Relaxed structures: P42/mnm CoGa3(100) on Fm-3m Cu(110)

2 cells of CoGa3(100) on 9 of Cu(110), with [010] along [1-11]; the film is strained by +3.2% and +0.4% in the plane and −1.2% along its normal. The learned potential PET-MAD placed the film on the substrate, for up to three pairs of terminations. DFT then relaxed up to 6 Å on each side of the interface, with the rest of the substrate held and the rest of the film rigid, and the same atoms of each slab alone.

The interface (16 Co, 90 Cu and 48 Ga atoms), relaxed in r2SCAN+rVV10:
154
Lattice="-5.0479 3.5694 0 -7.5718 -10.7081 0 0 0 38.4" pbc="T T F"
Cu -8.83 -8.925 7.492
Cu -11.354 -5.356 7.492
Cu -8.83 -5.356 7.492
Cu -6.306 -5.356 7.492
Cu -8.83 -1.787 7.492
Cu -6.306 -1.787 7.492
Cu -3.782 -1.787 7.492
Cu -6.306 1.783 7.492
Cu -3.782 1.783 7.492
Cu -10.092 -7.141 8.627
Cu -7.568 -7.141 8.627
Cu -10.092 -3.571 8.627
Cu -7.568 -3.571 8.627
Cu -5.044 -3.571 8.627
Cu -7.568 -0.002 8.627
Cu -5.044 -0.002 8.627
Cu -2.52 -0.002 8.627
Cu -5.044 3.568 8.627
Cu -8.829 -8.923 9.924
Cu -11.353 -5.354 9.924
Cu -8.829 -5.354 9.924
Cu -6.305 -5.354 9.924
Cu -8.829 -1.785 9.924
Cu -6.305 -1.785 9.924
Cu -3.781 -1.784 9.924
Cu -6.305 1.785 9.924
Cu -3.781 1.785 9.924
Cu -10.094 -7.139 11.159
Cu -7.57 -7.139 11.159
Cu -10.094 -3.57 11.159
Cu -7.57 -3.57 11.159
Cu -5.046 -3.57 11.159
Cu -7.57 0 11.159
Cu -5.046 0 11.159
Cu -2.523 0 11.159
Cu -5.046 3.569 11.159
Cu -8.834 -8.924 12.398
Cu -6.31 -8.923 12.398
Cu -8.834 -5.354 12.398
Cu -6.31 -5.354 12.398
Cu -3.786 -5.354 12.398
Cu -6.31 -1.785 12.398
Cu -3.786 -1.785 12.398
Cu -1.262 -1.785 12.398
Cu -3.786 1.785 12.398
Cu -10.094 -7.142 13.65
Cu -7.564 -7.147 13.648
Cu -10.083 -3.586 13.668
Cu -7.556 -3.585 13.672
Cu -5.033 -3.588 13.651
Cu -2.519 -3.563 13.678
Cu -5.06 0.022 13.668
Cu -2.533 0.004 13.667
Cu -0.007 -0.003 13.661
Cu -8.84 -8.926 14.882
Cu -11.348 -5.379 14.897
Cu -8.809 -5.38 14.909
Cu -6.28 -5.391 14.909
Cu -8.792 -1.819 14.917
Cu -6.295 -1.799 14.901
Cu -3.8 -1.77 14.886
Cu -3.801 1.809 14.915
Cu -1.286 -1.747 14.96
Cu -7.515 -7.183 16.132
Cu -5.032 -3.63 16.125
Cu -7.587 -10.681 16.192
Cu -10.084 -7.147 16.153
Cu -10.047 -3.612 16.175
Cu -7.522 -3.644 16.194
Cu -7.57 -0.007 16.186
Cu -5.081 0.051 16.164
Cu -2.554 0.062 16.199
Cu -8.79 -8.876 17.347
Cu -3.797 -1.789 17.312
Cu -8.757 -5.457 17.414
Cu -11.231 -5.375 17.413
Cu -8.829 -1.891 17.43
Cu -6.305 -1.822 17.369
Cu -3.85 1.88 17.443
Cu -6.291 -5.475 17.487
Cu -1.324 -1.684 17.565
Cu -5.043 -3.681 18.549
Cu -5.046 0.023 18.629
Cu -7.496 -7.333 18.702
Cu -7.55 -3.622 18.736
Cu -7.613 -0.152 18.69
Cu -7.462 -10.401 18.774
Cu -10.017 -7.275 18.788
Cu -10.024 -3.659 18.751
Cu -2.405 0.368 18.788
Ga -3.367 -1.58 19.646
Ga -8.587 -5.558 19.853
Ga -6.219 -1.893 19.86
Ga -3.989 1.876 19.964
Ga -4.13 -5.537 20.32
Ga -6.192 -8.619 20.384
Co -8.591 -8.696 20.621
Ga -1.085 -0.437 20.725
Co -4.548 -3.237 20.863
Ga -7.105 0.225 21.05
Ga -6.731 -3.981 21.596
Co -9.192 -4.136 21.672
Ga -4.617 -1.11 21.951
Co -5.264 1.295 22.038
Ga -8.747 -6.786 22.073
Ga -2.773 1.452 22.108
Ga -7.564 -9.289 22.648
Ga -5.882 -6.447 22.568
Ga -3.998 -3.929 22.882
Ga -1.953 -1.153 23.105
Ga -8.247 -2.927 23.644
Ga -10.054 -5.279 23.724
Co -7.581 -5.266 23.68
Ga -6.251 -0.062 23.828
Co -3.75 0.076 23.835
Ga -4.384 2.511 23.862
Co -6.906 -9.674 24.894
Ga -7.564 -7.328 24.864
Ga -5.655 -4.633 24.944
Co -3.153 -4.454 24.921
Ga -3.819 -2.025 24.937
Ga -1.789 0.885 24.916
Ga -10.231 -7.389 25.866
Ga -8.331 -4.714 25.872
Ga -6.445 -2.035 25.866
Ga -4.545 0.64 25.872
Co -8.502 -8.61 26.79
Ga -5.991 -8.449 26.793
Ga -4.02 -5.673 26.807
Co -4.716 -3.256 26.79
Ga -2.205 -3.095 26.793
Ga -0.234 -0.319 26.807
Ga -8.528 -6.542 28
Co -9.103 -4.17 27.96
Ga -6.676 -3.922 27.998
Ga -4.742 -1.188 28
Co -5.317 1.184 27.96
Ga -2.89 1.432 27.998
Ga -7.643 -9.208 28.829
Ga -3.857 -3.854 28.829
Ga -5.764 -6.534 28.887
Ga -1.978 -1.18 28.887
Co -7.522 -5.284 29.805
Co -3.736 0.07 29.805
Ga -9.913 -5.494 30.237
Ga -8.121 -2.957 30.234
Ga -6.127 -0.14 30.237
Ga -4.336 2.397 30.234
Co -7.093 -9.6 30.896
Co -3.307 -4.246 30.896
Ga -7.5 -7.319 30.973
Ga -5.595 -4.629 30.961
Ga -3.714 -1.964 30.973
Ga -1.809 0.725 30.961

The strained slab of P42/mnm CoGa3(100) alone (16 Co and 48 Ga atoms), relaxed in r2SCAN+rVV10:
64
Lattice="-5.0479 3.5694 0 -7.5718 -10.7081 0 0 0 25.6" pbc="T T F"
Ga -8.905 -7.171 6.913
Ga -5.926 -4.634 7.041
Ga -8.435 -4.703 7.3
Ga -6.392 -2.037 7.624
Ga -8.951 -2.114 8.171
Ga -6.094 -8.39 8.432
Ga -2.278 -3.13 8.447
Ga -0.433 -0.315 8.388
Co -8.375 -8.744 8.464
Co -4.656 -3.289 8.535
Ga -3.04 1.467 9
Ga -4.575 -1.069 9.359
Ga -8.468 -6.586 9.566
Co -9.172 -4.191 9.575
Ga -6.693 -3.993 9.621
Co -5.353 1.237 9.575
Ga -5.795 -6.468 10.504
Ga -7.822 -9.239 10.578
Ga -3.944 -3.883 10.558
Ga -2.03 -1.113 10.562
Ga -10.042 -5.471 11.438
Ga -6.227 -0.111 11.429
Ga -4.33 2.426 11.403
Co -7.552 -5.31 11.487
Ga -8.267 -2.935 11.469
Co -3.799 0.044 11.462
Ga -7.57 -7.382 12.631
Co -11.958 -6.22 12.624
Ga -3.802 -2.03 12.615
Co -8.161 -0.862 12.621
Ga -1.848 0.758 12.645
Ga -5.615 -4.62 12.664
Ga -10.226 -7.438 13.571
Ga -8.326 -4.763 13.577
Ga -6.44 -2.084 13.571
Ga -4.54 0.591 13.577
Co -8.497 -8.659 14.494
Ga -11.034 -4.929 14.498
Co -4.711 -3.305 14.494
Ga -9.063 -2.153 14.512
Ga -7.248 0.425 14.498
Ga -5.277 3.201 14.512
Ga -8.523 -6.591 15.704
Co -9.098 -4.219 15.665
Ga -6.671 -3.971 15.703
Ga -4.737 -1.237 15.704
Co -5.312 1.135 15.665
Ga -2.885 1.383 15.703
Ga -7.638 -9.257 16.534
Ga -3.852 -3.903 16.534
Ga -5.759 -6.583 16.591
Ga -1.973 -1.229 16.591
Co -7.517 -5.333 17.509
Co -3.731 0.021 17.509
Ga -9.908 -5.543 17.942
Ga -8.116 -3.006 17.939
Ga -6.122 -0.189 17.942
Ga -4.331 2.348 17.939
Co -7.088 -9.649 18.601
Co -3.302 -4.295 18.601
Ga -7.495 -7.368 18.678
Ga -5.59 -4.678 18.666
Ga -3.709 -2.014 18.678
Ga -1.804 0.676 18.666

The interface (16 Co, 90 Cu and 48 Ga atoms), relaxed in r2SCAN+rVV10:
154
Lattice="-5.0479 3.5694 0 -7.5718 -10.7081 0 0 0 38.4" pbc="T T F"
Cu -8.83 -8.925 7.26
Cu -11.354 -5.356 7.26
Cu -8.83 -5.356 7.26
Cu -6.306 -5.356 7.26
Cu -8.83 -1.787 7.26
Cu -6.306 -1.787 7.26
Cu -3.782 -1.787 7.26
Cu -6.306 1.783 7.26
Cu -3.782 1.783 7.26
Cu -10.092 -7.141 8.395
Cu -7.568 -7.141 8.395
Cu -10.092 -3.571 8.395
Cu -7.568 -3.571 8.395
Cu -5.044 -3.571 8.395
Cu -7.568 -0.002 8.395
Cu -5.044 -0.002 8.395
Cu -2.52 -0.002 8.395
Cu -5.044 3.568 8.395
Cu -8.829 -8.923 9.692
Cu -11.353 -5.354 9.692
Cu -8.829 -5.354 9.692
Cu -6.305 -5.354 9.692
Cu -8.829 -1.785 9.692
Cu -6.305 -1.785 9.692
Cu -3.781 -1.784 9.692
Cu -6.305 1.785 9.692
Cu -3.781 1.785 9.692
Cu -10.094 -7.139 10.927
Cu -7.57 -7.139 10.927
Cu -10.094 -3.57 10.927
Cu -7.57 -3.57 10.927
Cu -5.046 -3.57 10.927
Cu -7.57 0 10.927
Cu -5.046 0 10.927
Cu -2.523 0 10.927
Cu -5.046 3.569 10.927
Cu -8.834 -8.924 12.165
Cu -6.31 -8.923 12.165
Cu -8.834 -5.354 12.165
Cu -6.31 -5.354 12.165
Cu -3.786 -5.354 12.165
Cu -6.31 -1.785 12.165
Cu -3.786 -1.785 12.165
Cu -1.262 -1.785 12.165
Cu -3.786 1.785 12.165
Cu -12.611 -7.127 13.415
Cu -10.095 -7.127 13.428
Cu -10.094 -3.581 13.449
Cu -7.579 -3.574 13.424
Cu -5.057 -3.576 13.438
Cu -2.538 -3.574 13.42
Cu -5.049 -0.005 13.414
Cu -2.52 0.004 13.425
Cu -7.572 -7.143 13.455
Cu -3.791 -1.779 14.649
Cu -1.261 -1.781 14.633
Cu -8.825 -8.921 14.685
Cu -6.301 -8.909 14.73
Cu -8.827 -5.36 14.715
Cu -6.316 -5.371 14.689
Cu -3.826 -5.364 14.718
Cu -6.334 -1.781 14.666
Cu -3.766 1.78 14.655
Cu -12.586 -7.137 15.894
Cu -10.088 -7.135 15.918
Cu -7.596 -3.555 15.904
Cu -2.575 -3.586 15.897
Cu -5.05 0.01 15.887
Cu -7.566 -7.156 16.011
Cu -10.089 -3.6 16.012
Cu -5.098 -3.543 15.956
Cu -2.491 -0.007 15.952
Cu -3.802 -1.757 17.119
Cu -6.352 1.707 17.092
Cu -3.797 1.707 17.136
Cu -8.823 -8.934 17.184
Cu -6.311 -5.382 17.165
Cu -6.281 -1.66 17.19
Cu -8.843 -5.393 17.304
Cu -3.797 -5.279 17.276
Cu -6.326 -8.92 17.377
Cu -10.239 -7.307 18.34
Cu -7.452 -3.432 18.282
Cu -0.214 -0.169 18.293
Cu -2.49 -3.445 18.449
Cu -4.966 -3.419 18.505
Cu -4.996 0.092 18.473
Cu -9.98 -3.567 18.571
Cu -7.571 -7.153 18.65
Ga -2.61 -0.463 18.837
Ga -6.183 -5.226 19.546
Cu -8.95 -8.979 19.63
Ga -6.119 -1.511 19.838
Ga -3.967 1.874 19.906
Ga -9.509 -5.912 20.021
Co -3.545 -4.971 20.058
Co -11.827 -6.407 20.173
Ga -8.151 -3.619 20.48
Ga -3.563 -2.638 20.613
Ga -6.923 -7.855 21.034
Co -4.01 -0.325 21.008
Ga -1.316 -0.072 21.247
Co -7.654 -5.636 21.472
Ga -5.083 -5.462 21.73
Ga -5.82 0.867 21.863
Ga -11.202 -7.146 22.154
Ga -7.528 -1.451 22.164
Ga -9.505 -4.673 22.532
Ga -4.797 -1.643 22.962
Co -2.37 -1.398 23.009
Ga -3.166 0.894 23.015
Ga -8.548 -7.143 23.136
Co -6.147 -6.87 23.235
Ga -6.891 -4.341 23.258
Ga -5.457 2.753 24.235
Co -10.556 -7.761 24.257
Ga -11.292 -5.366 24.33
Ga -9.194 -2.472 24.28
Co -6.707 -2.26 24.257
Ga -7.351 0.146 24.305
Ga -8.814 -8.932 25.235
Ga -6.914 -6.258 25.24
Ga -5.028 -3.578 25.235
Ga -3.128 -0.904 25.24
Co -12.127 -6.59 26.153
Ga -9.626 -6.419 26.155
Ga -7.656 -3.646 26.168
Co -8.341 -1.235 26.153
Ga -5.84 -1.065 26.155
Ga -3.87 1.708 26.168
Co -7.696 -5.707 27.337
Co -3.91 -0.353 27.337
Ga -7.071 -8.1 27.357
Ga -5.233 -5.498 27.357
Ga -3.286 -2.745 27.357
Ga -1.447 -0.144 27.357
Ga -11.276 -7.183 28.206
Ga -7.49 -1.829 28.206
Ga -9.421 -4.491 28.267
Ga -5.635 0.863 28.267
Co -6.098 -6.835 29.16
Co -2.312 -1.481 29.16
Ga -8.508 -6.925 29.437
Ga -6.821 -4.532 29.432
Ga -4.722 -1.571 29.437
Ga -3.035 0.822 29.432
Co -10.617 -7.655 30.268
Co -6.831 -2.301 30.268
Ga -11.217 -5.336 30.37
Ga -9.22 -2.513 30.362
Ga -7.431 0.018 30.37
Ga -5.434 2.841 30.362
Ga -8.877 -8.89 31.23
Ga -5.091 -3.536 31.23

The strained slab of P42/mnm CoGa3(100) alone (16 Co and 48 Ga atoms), relaxed in r2SCAN+rVV10:
64
Lattice="-5.0479 3.5694 0 -7.5718 -10.7081 0 0 0 25.6" pbc="T T F"
Ga -8.792 -8.963 6.76
Ga -5.017 -3.619 6.764
Ga -9.773 -6.414 7.682
Ga -7.732 -3.532 7.682
Ga -5.989 -1.053 7.684
Ga -3.95 1.822 7.682
Co -12.141 -6.594 7.794
Co -8.356 -1.238 7.795
Ga -7.075 -7.92 8.535
Ga -5.413 -5.579 8.542
Ga -3.291 -2.563 8.531
Ga -1.63 -0.22 8.538
Co -7.819 -5.635 8.834
Co -4.035 -0.279 8.834
Ga -9.537 -4.42 9.734
Ga -5.752 0.937 9.736
Ga -11.502 -7.045 9.851
Ga -7.719 -1.691 9.852
Ga -8.646 -6.978 10.654
Co -6.201 -6.777 10.677
Ga -6.828 -4.405 10.653
Ga -4.861 -1.625 10.653
Co -2.416 -1.422 10.677
Ga -3.043 0.948 10.654
Co -10.567 -7.707 11.853
Ga -11.218 -5.267 11.884
Ga -9.296 -2.558 11.889
Co -6.781 -2.353 11.853
Ga -7.433 0.087 11.884
Ga -5.51 2.798 11.888
Ga -8.834 -8.931 12.804
Ga -6.934 -6.257 12.809
Ga -5.048 -3.577 12.804
Ga -3.148 -0.903 12.809
Co -12.147 -6.588 13.722
Ga -9.646 -6.418 13.724
Ga -7.676 -3.644 13.737
Co -8.361 -1.234 13.722
Ga -5.86 -1.064 13.724
Ga -3.89 1.709 13.737
Ga -7.091 -8.098 14.926
Co -7.716 -5.706 14.906
Ga -5.253 -5.497 14.926
Ga -3.305 -2.744 14.926
Co -3.93 -0.352 14.906
Ga -1.467 -0.143 14.926
Ga -11.296 -7.182 15.775
Ga -9.441 -4.49 15.835
Ga -7.51 -1.828 15.775
Ga -5.655 0.864 15.835
Co -6.118 -6.834 16.729
Co -2.332 -1.48 16.729
Ga -8.527 -6.923 17.006
Ga -6.841 -4.531 17.001
Ga -4.742 -1.569 17.006
Ga -3.055 0.823 17.001
Co -10.637 -7.654 17.837
Co -6.851 -2.3 17.837
Ga -11.237 -5.335 17.939
Ga -9.24 -2.512 17.931
Ga -7.451 0.019 17.939
Ga -5.454 2.842 17.931
Ga -8.897 -8.889 18.799
Ga -5.111 -3.535 18.799

The interface (16 Co, 90 Cu and 48 Ga atoms), relaxed in r2SCAN+rVV10:
154
Lattice="-5.0479 3.5694 0 -7.5718 -10.7081 0 0 0 38.4" pbc="T T F"
Cu -8.83 -8.925 7.22
Cu -11.354 -5.356 7.22
Cu -8.83 -5.356 7.22
Cu -6.306 -5.356 7.22
Cu -8.83 -1.787 7.22
Cu -6.306 -1.787 7.22
Cu -3.782 -1.787 7.22
Cu -6.306 1.783 7.22
Cu -3.782 1.783 7.22
Cu -10.092 -7.141 8.355
Cu -7.568 -7.141 8.355
Cu -10.092 -3.571 8.355
Cu -7.568 -3.571 8.355
Cu -5.044 -3.571 8.355
Cu -7.568 -0.002 8.355
Cu -5.044 -0.002 8.355
Cu -2.52 -0.002 8.355
Cu -5.044 3.568 8.355
Cu -8.829 -8.923 9.652
Cu -11.353 -5.354 9.652
Cu -8.829 -5.354 9.652
Cu -6.305 -5.354 9.652
Cu -8.829 -1.785 9.652
Cu -6.305 -1.785 9.652
Cu -3.781 -1.784 9.652
Cu -6.305 1.785 9.652
Cu -3.781 1.785 9.652
Cu -10.094 -7.139 10.887
Cu -7.57 -7.139 10.887
Cu -10.094 -3.57 10.887
Cu -7.57 -3.57 10.887
Cu -5.046 -3.57 10.887
Cu -7.57 0 10.887
Cu -5.046 0 10.887
Cu -2.523 0 10.887
Cu -5.046 3.569 10.887
Cu -8.834 -8.924 12.126
Cu -6.31 -8.923 12.126
Cu -8.834 -5.354 12.126
Cu -6.31 -5.354 12.126
Cu -3.786 -5.354 12.126
Cu -6.31 -1.785 12.126
Cu -3.786 -1.785 12.126
Cu -1.262 -1.785 12.126
Cu -3.786 1.785 12.126
Cu -12.602 -7.129 13.373
Cu -7.584 -7.138 13.425
Cu -5.06 -7.132 13.408
Cu -7.601 -3.572 13.387
Cu -5.075 -3.572 13.375
Cu -2.53 -3.568 13.36
Cu -5.028 -0.009 13.361
Cu -2.496 0.007 13.384
Cu -10.095 -7.143 13.45
Cu -3.82 -5.299 14.649
Cu -6.347 -1.764 14.595
Cu -3.789 -1.804 14.569
Cu -6.254 1.744 14.584
Cu -8.818 -8.908 14.716
Cu -6.305 -8.903 14.685
Cu -8.88 -5.363 14.697
Cu -6.351 -5.341 14.652
Cu -3.733 1.747 14.665
Cu -12.551 -7.181 15.807
Cu -5.011 -0.055 15.834
Cu -2.41 -0.14 15.844
Cu -5.079 -7.047 15.915
Cu -7.647 -3.516 15.85
Cu -5.14 -3.504 15.871
Cu -2.523 -3.514 15.851
Cu -7.625 -7.087 15.994
Cu -10.098 -7.198 16.135
Cu -3.771 -1.797 17.04
Cu -6.397 -1.658 17.082
Cu -6.115 1.681 17.136
Cu -6.322 -8.775 17.189
Cu -6.44 -5.236 17.206
Cu -3.891 -5.148 17.155
Cu -3.594 1.421 17.167
Cu -8.712 -9.132 17.272
Cu -8.922 -5.266 17.266
Cu -11.95 -7.333 18.096
Cu -7.672 -3.338 18.258
Cu -5.223 -6.96 18.379
Cu -5.208 -3.337 18.413
Cu -4.942 -0.255 18.447
Cu -2.35 -0.331 18.427
Cu -2.6 -3.316 18.46
Cu -7.862 -7.114 18.556
Cu -9.97 -8.458 19.282
Ga -10.502 -5.922 19.426
Co -4.055 -5.012 19.704
Ga -5.358 1.761 19.668
Ga -6.673 -1.573 19.766
Co -8.141 -10.078 19.865
Ga -6.486 -5.316 19.879
Ga -8.788 -3.649 20.278
Ga -4.135 -2.644 20.538
Ga -2.611 -0.037 20.827
Ga -7.922 -8.037 20.87
Co -8.674 -5.78 21.021
Co -5.003 -0.365 20.97
Ga -12.298 -7.194 21.801
Ga -6.752 0.833 21.83
Ga -3.719 -5.173 21.939
Ga -10.497 -4.645 22.017
Ga -7.589 -4.538 22.745
Ga -5.859 -1.737 22.725
Ga -9.599 -7.095 22.812
Co -3.404 -1.508 22.768
Ga -4.124 0.847 22.836
Co -7.165 -6.946 22.884
Co -11.567 -7.797 23.941
Ga -5.201 -6.15 23.93
Co -7.762 -2.447 23.943
Ga -1.43 -0.807 23.913
Ga -7.209 -8.986 24.011
Ga -3.37 -3.562 24.019
Ga -9.827 -9.037 24.91
Ga -7.929 -6.366 24.915
Ga -6.041 -3.683 24.91
Ga -4.143 -1.012 24.915
Ga -10.65 -6.527 25.847
Ga -8.724 -3.735 25.839
Ga -6.864 -1.173 25.847
Ga -4.939 1.619 25.839
Co -8.09 -10.255 25.859
Co -4.304 -4.901 25.859
Co -8.709 -5.808 27.021
Ga -6.243 -5.62 27.048
Co -4.923 -0.453 27.021
Ga -2.457 -0.267 27.048
Ga -8.06 -8.192 27.051
Ga -4.274 -2.838 27.051
Ga -12.326 -7.265 27.906
Ga -8.54 -1.911 27.906
Ga -10.441 -4.581 27.965
Ga -6.655 0.773 27.965
Co -7.119 -6.931 28.892
Co -3.333 -1.577 28.892
Ga -9.576 -7.041 29.029
Ga -7.834 -4.575 29.015
Ga -5.79 -1.687 29.029
Ga -4.048 0.779 29.015
Co -11.61 -7.772 29.943
Co -7.824 -2.418 29.943
Ga -7.162 -9.053 30.098
Ga -5.131 -6.175 30.105
Ga -3.376 -3.698 30.098
Ga -1.345 -0.821 30.105
Ga -9.921 -8.994 30.99
Ga -6.136 -3.64 30.99
Ga -7.841 -6.409 31.263
Ga -4.055 -1.055 31.263

The strained slab of P42/mnm CoGa3(100) alone (16 Co and 48 Ga atoms), relaxed in r2SCAN+rVV10:
64
Lattice="-5.0479 3.5694 0 -7.5718 -10.7081 0 0 0 25.6" pbc="T T F"
Co -7.987 -10.32 7.147
Ga -10.742 -6.388 7.083
Co -4.201 -4.966 7.147
Ga -8.828 -3.68 7.085
Ga -6.956 -1.033 7.083
Ga -5.043 1.674 7.085
Ga -8.184 -8.042 7.836
Ga -6.415 -5.542 7.835
Ga -4.398 -2.688 7.837
Ga -2.63 -0.188 7.835
Co -8.815 -5.72 8.205
Co -5.029 -0.366 8.205
Ga -12.526 -7.106 9.249
Ga -10.56 -4.489 9.174
Ga -8.74 -1.753 9.249
Ga -6.774 0.865 9.174
Ga -9.659 -7.048 10.05
Co -7.235 -6.841 10.042
Ga -5.873 -1.694 10.05
Co -3.449 -1.487 10.042
Ga -7.846 -4.484 10.052
Ga -4.059 0.87 10.052
Co -11.59 -7.775 11.238
Co -7.804 -2.421 11.238
Ga -7.214 -8.897 11.263
Ga -5.29 -6.157 11.251
Ga -3.428 -3.543 11.263
Ga -1.504 -0.803 11.251
Ga -9.858 -9.003 12.171
Ga -7.96 -6.331 12.177
Ga -6.072 -3.648 12.171
Ga -4.174 -0.977 12.177
Co -8.121 -10.221 13.12
Ga -10.681 -6.492 13.108
Co -4.335 -4.867 13.12
Ga -8.755 -3.7 13.101
Ga -6.895 -1.138 13.108
Ga -4.97 1.654 13.101
Ga -8.091 -8.157 14.312
Co -8.74 -5.773 14.282
Ga -6.274 -5.586 14.309
Ga -4.305 -2.803 14.312
Co -4.954 -0.419 14.282
Ga -2.488 -0.232 14.309
Ga -12.357 -7.231 15.168
Ga -10.472 -4.547 15.226
Ga -8.571 -1.876 15.168
Ga -6.686 0.807 15.226
Co -7.15 -6.897 16.154
Co -3.364 -1.542 16.154
Ga -9.607 -7.006 16.29
Ga -7.865 -4.54 16.276
Ga -5.821 -1.652 16.29
Ga -4.079 0.814 16.276
Co -11.641 -7.738 17.204
Co -7.855 -2.384 17.204
Ga -7.193 -9.018 17.359
Ga -5.162 -6.141 17.366
Ga -3.407 -3.664 17.359
Ga -1.376 -0.787 17.366
Ga -9.952 -8.96 18.252
Ga -6.166 -3.606 18.252
Ga -7.871 -6.374 18.524
Ga -4.086 -1.02 18.524
